Relaxed structures: I4/mcm CuAl2(110) on P63/mmc Ru(0001)

1 cell of CuAl2(110) on 3 of Ru(0001), with [1-11] along [1-100]; the film is strained by −2.4% and −4.4% in the plane and +2.8% along its normal. The learned potential PET-MAD placed the film on the substrate, for up to three pairs of terminations. DFT then relaxed up to 6 Å on each side of the interface, with the rest of the substrate held and the rest of the film rigid, and the same atoms of each slab alone.

The interface (12 Al, 6 Cu and 18 Ru atoms), relaxed in r2SCAN+rVV10:
36
Lattice="0 4.6751 0 -4.0487 -2.3375 0 0 0 38.4" pbc="T T F"
Ru -4.048 -0.78 7.351
Ru -2.698 1.557 7.351
Ru -1.349 3.895 7.351
Ru -2.699 -1.558 9.403
Ru -1.349 0.78 9.403
Ru 0 3.117 9.403
Ru -2.7 1.557 11.554
Ru -0.001 1.557 11.554
Ru -1.35 3.895 11.554
Ru -2.7 -1.557 13.696
Ru -1.351 0.779 13.688
Ru -0.003 3.119 13.689
Ru -4.046 -0.78 15.814
Ru -2.698 1.557 15.81
Ru -1.35 3.894 15.806
Ru -1.345 0.772 17.9
Ru -2.693 3.117 17.937
Ru -0.002 3.117 17.907
Al -2.69 1.542 19.948
Al -0.007 1.564 19.95
Al -1.343 3.891 20.019
Cu -3.945 0.729 22.037
Cu -1.342 0.884 22.024
Al -2.851 3.019 22.34
Al -2.37 0.171 24.195
Al -1.005 2.456 24.198
Al -3.722 2.47 25.467
Cu -3.722 0.133 26.304
Cu -1.697 1.302 26.304
Al -1.697 3.64 27.129
Al -3.058 1.317 28.461
Al -0.341 1.286 28.46
Al -1.702 3.635 29.824
Cu -3.726 0.129 30.615
Cu -1.702 1.298 30.613
Al -3.727 2.467 31.161

The strained slab of I4/mcm CuAl2(110) alone (12 Al and 6 Cu atoms), relaxed in r2SCAN+rVV10:
18
Lattice="0 4.6751 0 -4.0487 -2.3375 0 0 0 25.6" pbc="T T F"
Al -0.358 1.328 7.126
Al -3.081 1.356 7.126
Al -1.72 3.68 8.309
Cu -3.744 0.174 9.321
Cu -1.72 1.344 9.311
Al -3.745 2.512 10.062
Al -2.368 0.141 11.47
Al -1.065 2.545 11.472
Al -3.738 2.512 12.786
Cu -3.738 0.175 13.623
Cu -1.713 1.344 13.624
Al -1.713 3.682 14.448
Al -0.357 1.328 15.779
Al -3.074 1.359 15.78
Al -1.718 3.677 17.143
Cu -3.742 0.171 17.934
Cu -1.718 1.34 17.932
Al -3.743 2.509 18.48

The interface (12 Al, 6 Cu and 18 Ru atoms), relaxed in r2SCAN+rVV10:
36
Lattice="0 4.6751 0 -4.0487 -2.3375 0 0 0 38.4" pbc="T T F"
Ru -4.048 -0.78 7.367
Ru -2.698 1.557 7.367
Ru -1.349 3.895 7.367
Ru -2.699 -1.558 9.419
Ru -1.349 0.78 9.419
Ru 0 3.117 9.419
Ru -2.7 1.557 11.57
Ru -0.001 1.557 11.57
Ru -1.35 3.895 11.57
Ru -2.705 -1.558 13.707
Ru -1.348 0.782 13.714
Ru -0.003 3.118 13.706
Ru -1.363 -0.751 15.812
Ru -2.676 1.539 15.809
Ru -0.028 1.554 15.841
Ru -2.655 3.077 17.833
Ru 0 3.182 17.835
Ru -1.322 0.789 18.593
Al -3.357 -0.381 19.853
Cu -3.355 1.955 20.192
Cu -1.332 3.125 20.189
Al -1.33 0.788 21.178
Al -2.688 -1.538 22.404
Al -4.019 0.777 22.403
Al -1.324 0.785 23.794
Cu -3.349 1.954 24.568
Cu -1.325 3.122 24.58
Al -3.35 -0.386 25.416
Al -0.672 -0.356 26.734
Al -1.988 1.925 26.736
Al -3.36 -0.384 28.111
Cu -3.358 1.954 28.883
Cu -1.333 3.123 28.885
Al -1.335 0.784 29.88
Al -2.686 -1.55 31.082
Al -4.029 0.778 31.082

The strained slab of I4/mcm CuAl2(110) alone (12 Al and 6 Cu atoms), relaxed in r2SCAN+rVV10:
18
Lattice="0 4.6751 0 -4.0487 -2.3375 0 0 0 25.6" pbc="T T F"
Al -3.336 -0.366 7.053
Cu -3.336 1.971 7.639
Cu -1.312 3.14 7.652
Al -1.312 0.802 8.463
Al -2.676 -1.515 9.803
Al -3.995 0.783 9.803
Al -1.311 0.802 11.139
Cu -3.336 1.971 11.975
Cu -1.311 3.139 11.981
Al -3.335 -0.367 12.813
Al -0.657 -0.337 14.132
Al -1.973 1.944 14.134
Al -3.345 -0.365 15.509
Cu -3.343 1.973 16.281
Cu -1.319 3.142 16.283
Al -1.32 0.803 17.277
Al -2.671 -1.53 18.479
Al -4.014 0.797 18.48
